AgAuSrO2 (C2/c)

AgAuSrO2 was modelled from AgAuPbO2 (C2/c; itself a constructed crystal) by replacing Pb by Sr.

We optimised the atoms and lattice with plane-wave r2SCAN in VASP, keeping the symmetry. We then ran the hybrid HSE06 (VASP) on the result. For comparison we relaxed it with PBEsol (VASP) and the machine-learned potential MACE-MPA-0.

Computing times, on virtual CPUs of a shared AMD EPYC server
Method | k-points | One run
r2SCAN (VASP) | 5×5×6 | 4.7 min on 2 CPUs
PBEsol (VASP) | 5×5×6 | 3.1 min on 1 CPU
LAK (VASP) | 5×5×6 | 4.9 min on 2 CPUs
SCAN+rVV10 (VASP) | 5×5×6 | 3.3 min on 4 CPUs
PBE0 (VASP) | 3×3×3 | 3.8 min on 16 CPUs
HSE06 (VASP) | 3×3×3 | 3.8 min on 16 CPUs
MACE-MPA-0 | n/a | under 1 s on 1 CPU
One run is the wall time to compute the 10-atom cell from scratch, at fixed geometry with those k-points, plus any analysis of its bands, orbitals and charges, which differs between methods.

A machine-learned potential finds that this structure, once disturbed, distorts and gains at least 6 meV per atom.

The crystal is monoclinic (C2/c). Its primitive cell in fractional coordinates:
a, b, c = 5.891, 5.891, 6.605 Å; α, β, γ = 117.18°, 117.18°, 88.28°
O 0.7978 0.6245 0.7246
O 0.2022 0.3755 0.2754
O 0.3755 0.2022 0.7754
O 0.6245 0.7978 0.2246
Ag 0 0.5 0
Ag 0.5 0 0.5
Au 0 0 0
Au 0 0 0.5
Sr 0.6165 0.3835 0.25
Sr 0.3835 0.6165 0.75

Sr has 4 O at 2.44 to 2.52 Å.

Property | r2SCAN | HSE06 | PBEsol | MACE-MPA-0
Band gap (eV) | 1.88 | 2.74 | 1.54 | n/a
Formation energy (eV/atom) | −1.316 | n/a | −1.195 | −1.258
Volume per atom (Å³) | 17.67 | n/a | 17.34 | 17.76
Mean static permittivity | n/a | n/a | 12.5 | n/a
Harmonic-mean electron mass (m_e) | 0.879 | n/a | 1.032 | n/a
Harmonic-mean hole mass (m_e) | 0.55 | n/a | 0.45 | n/a

In r2SCAN the gap is indirect; the valence edge is mainly Ag d, O p and Au d; the conduction edge is mainly O p, Ag d and Au d.

At 0 K, r2SCAN finds it unstable against strain, though local-orbital LDA in the program SIESTA finds no imaginary vibration at the zone centre.